Relaxed structures: P42/m PdS(110) on F-43m BAs(110)

1 cell of PdS(110) on 4 of BAs(110), with [001] along [1-10]; the film is strained by +4.9% and +2.2% in the plane and −3.6% along its normal. The learned potential PET-MAD placed the film on the substrate, for up to three pairs of terminations. DFT then relaxed up to 6 Å on each side of the interface, with the rest of the substrate held and the rest of the film rigid, and the same atoms of each slab alone.

The interface (56 As, 56 B, 40 Pd and 40 S atoms), relaxed in r2SCAN+rVV10:
192
Lattice="6.7606 0 0 0 9.5609 0 0 0 60.48" pbc="T T F"
As 3.377 1.116 7.719
As 6.757 1.116 7.719
As 3.377 5.897 7.719
As 6.757 5.897 7.719
B 1.687 2.119 8.246
B 5.068 2.119 8.246
B 1.687 6.899 8.246
B 5.068 6.899 8.246
B 3.379 4.776 9.545
B 6.76 4.776 9.545
B 3.379 9.556 9.545
B 6.76 9.556 9.545
As 1.69 3.611 9.561
As 5.07 3.611 9.561
As 1.69 8.392 9.561
As 5.07 8.392 9.561
As 0.003 1.188 11.247
As 3.383 1.188 11.247
As 0.003 5.969 11.247
As 3.383 5.969 11.247
B 1.693 2.383 11.263
B 5.073 2.383 11.263
B 1.693 7.164 11.263
B 5.073 7.164 11.263
B 0 0 12.939
B 3.38 0 12.939
As 1.69 3.585 12.939
As 5.07 3.585 12.939
B 0 4.78 12.939
B 3.38 4.78 12.939
As 1.69 8.366 12.939
As 5.07 8.366 12.939
As 0 1.195 14.629
As 3.38 1.195 14.629
B 1.69 2.39 14.629
B 5.07 2.39 14.629
As 0 5.976 14.629
As 3.38 5.976 14.629
B 1.69 7.171 14.629
B 5.07 7.171 14.629
B 0 0 16.319
B 3.38 0 16.319
As 1.69 3.585 16.319
As 5.07 3.585 16.319
B 0 4.78 16.319
B 3.38 4.78 16.319
As 1.69 8.366 16.319
As 5.07 8.366 16.319
As 0 1.195 18.009
As 3.38 1.195 18.009
B 1.69 2.39 18.009
B 5.07 2.39 18.009
As 0 5.976 18.009
As 3.38 5.976 18.009
B 1.69 7.171 18.009
B 5.07 7.171 18.009
B 0 0 19.699
B 3.38 0 19.699
As 1.69 3.585 19.699
As 5.07 3.585 19.699
B 0 4.78 19.699
B 3.38 4.78 19.699
As 1.69 8.366 19.699
As 5.07 8.366 19.699
As 0 1.195 21.39
As 3.38 1.195 21.39
B 1.69 2.39 21.39
B 5.07 2.39 21.39
As 0 5.976 21.39
As 3.38 5.976 21.39
B 1.69 7.171 21.39
B 5.07 7.171 21.39
B 0 0 23.08
B 3.38 0 23.08
As 1.69 3.585 23.08
As 5.07 3.585 23.08
B 0 4.78 23.08
B 3.38 4.78 23.08
As 1.69 8.366 23.08
As 5.07 8.366 23.08
As 0 1.195 24.77
As 3.38 1.195 24.77
B 1.69 2.39 24.77
B 5.07 2.39 24.77
As 0 5.976 24.77
As 3.38 5.976 24.77
B 1.69 7.171 24.77
B 5.07 7.171 24.77
As 1.69 3.618 26.429
B 3.389 9.524 26.425
B 6.752 9.524 26.425
As 5.07 3.604 26.471
B 3.382 4.815 26.479
B 6.758 4.815 26.479
As 5.07 8.337 26.499
As 1.69 8.361 26.458
B 1.69 2.359 28.016
As 0.025 1.159 28.078
As 3.355 1.159 28.078
B 5.07 2.284 28.097
As 0.005 6.013 28.212
As 3.375 6.013 28.212
B 1.69 7.2 28.16
B 5.07 7.238 28.308
As 1.69 3.385 29.741
As 5.07 3.53 29.7
B 0.076 9.541 29.741
B 3.304 9.539 29.74
B 0.043 4.641 29.783
B 3.337 4.641 29.783
As 1.69 8.305 30.088
As 5.07 8.54 30.154
Pd 1.688 1.097 31.104
S 3.56 5.449 31.439
S 6.581 5.449 31.439
Pd 5.071 3.704 32.23
Pd 1.69 6.308 32.449
S 0.151 2.275 32.679
S 3.229 2.274 32.679
Pd 3.483 0.12 33.346
Pd 6.658 0.121 33.346
S 0.06 7.397 33.787
S 3.32 7.396 33.788
Pd 1.69 3.477 34.025
Pd 5.071 5.943 34.438
S 3.525 4.362 35.332
S 6.617 4.362 35.333
Pd 5.071 2.575 35.414
Pd 1.69 7.348 35.443
S 3.573 0.758 35.557
S 6.568 0.758 35.557
Pd 5.07 8.746 36.507
Pd 1.69 1.554 36.721
S 0.114 7.327 37.132
S 3.265 7.325 37.131
Pd 3.404 4.975 37.632
Pd 6.741 4.976 37.633
S 0.118 2.626 38.132
S 3.263 2.628 38.132
Pd 1.689 8.402 38.54
Pd 5.072 1.204 38.81
Pd 1.689 2.589 39.831
Pd 5.07 7.367 39.831
S 3.556 9.185 39.763
S 6.586 9.181 39.765
S 3.556 5.552 39.893
S 6.584 5.552 39.895
Pd 5.069 3.977 40.859
Pd 1.69 6.335 41.115
S 0.114 2.546 41.527
S 3.265 2.545 41.526
Pd 3.404 0.195 42.027
Pd 6.741 0.195 42.028
S 0.118 7.407 42.526
S 3.263 7.408 42.526
Pd 1.689 3.622 42.935
Pd 5.072 5.984 43.205
Pd 5.07 2.586 44.226
S 3.556 4.404 44.158
S 6.586 4.401 44.16
Pd 1.689 7.369 44.226
S 3.556 0.771 44.288
S 6.584 0.772 44.29
Pd 5.069 8.757 45.253
Pd 1.69 1.554 45.51
S 0.114 7.327 45.921
S 3.265 7.325 45.92
Pd 3.404 4.975 46.422
Pd 6.741 4.976 46.423
S 0.118 2.626 46.921
S 3.263 2.628 46.921
Pd 1.689 8.402 47.33
Pd 5.072 1.204 47.599
S 3.562 9.166 48.484
S 6.58 9.165 48.485
Pd 5.072 7.373 48.639
Pd 1.69 2.66 48.663
S 3.523 5.604 48.675
S 6.62 5.603 48.676
Pd 5.071 3.986 49.453
Pd 1.691 6.436 50
S 0.026 2.539 50.371
S 3.357 2.544 50.367
Pd 3.408 0.193 50.67
Pd 6.746 0.188 50.671
S 0.146 7.582 51.373
S 3.238 7.587 51.372
Pd 1.692 3.835 51.556
Pd 5.071 6.244 51.841
Pd 5.07 3.357 52
S 3.464 4.725 52.848
S 6.679 4.723 52.842

The strained slab of P42/m PdS(110) alone (40 Pd and 40 S atoms), relaxed in r2SCAN+rVV10:
80
Lattice="6.7606 0 0 0 9.5609 0 0 0 35.84" pbc="T T F"
S 0.069 5.032 7.036
S 3.308 5.032 7.036
Pd 1.688 3.396 7.348
Pd 5.069 3.816 8.106
Pd 1.688 6.211 8.322
S 0.104 2.392 8.735
S 3.273 2.392 8.735
Pd 0.002 0.132 9.309
Pd 3.375 0.132 9.309
S 0.072 7.358 9.619
S 3.305 7.358 9.619
Pd 1.689 3.494 10.162
Pd 5.069 5.947 10.313
S 3.553 4.392 11.308
S 6.586 4.393 11.309
Pd 1.688 7.322 11.314
Pd 5.069 2.586 11.381
S 3.569 0.76 11.488
S 6.569 0.76 11.488
Pd 5.068 8.75 12.422
Pd 1.688 1.575 12.644
S 0.113 7.348 13.055
S 3.264 7.347 13.054
Pd 3.403 4.996 13.555
Pd 6.739 4.997 13.556
S 0.117 2.647 14.055
S 3.262 2.649 14.055
Pd 1.688 8.423 14.463
Pd 5.071 1.225 14.733
S 3.555 9.206 15.687
S 6.585 9.202 15.688
Pd 1.688 2.61 15.754
S 3.554 5.573 15.816
S 6.583 5.573 15.818
Pd 5.069 7.388 15.754
Pd 5.068 3.998 16.782
Pd 1.688 6.356 17.038
S 0.113 2.567 17.45
S 3.264 2.566 17.449
Pd 3.403 0.216 17.95
Pd 6.739 0.216 17.951
S 0.117 7.428 18.45
S 3.262 7.429 18.45
Pd 1.688 3.643 18.858
Pd 5.071 6.005 19.128
Pd 5.069 2.608 20.149
S 3.555 4.425 20.081
S 6.585 4.422 20.083
Pd 1.688 7.391 20.149
S 3.554 0.792 20.211
S 6.583 0.793 20.213
Pd 5.068 8.779 21.177
Pd 1.688 1.575 21.433
S 0.113 7.348 21.845
S 3.264 7.347 21.843
Pd 3.403 4.996 22.345
Pd 6.739 4.997 22.346
S 0.117 2.647 22.844
S 3.262 2.649 22.844
Pd 1.688 8.423 23.253
Pd 5.071 1.225 23.522
S 3.561 9.188 24.407
S 6.579 9.187 24.408
Pd 1.688 2.681 24.586
S 3.522 5.625 24.598
S 6.619 5.624 24.599
Pd 5.071 7.394 24.562
Pd 5.07 4.007 25.376
Pd 1.69 6.457 25.923
S 0.024 2.56 26.294
S 3.356 2.565 26.29
Pd 3.407 0.214 26.593
Pd 6.745 0.209 26.594
S 0.144 7.603 27.296
S 3.237 7.608 27.295
Pd 1.69 3.857 27.479
Pd 5.07 6.265 27.764
Pd 5.069 3.379 27.923
S 3.463 4.746 28.771
S 6.677 4.745 28.765
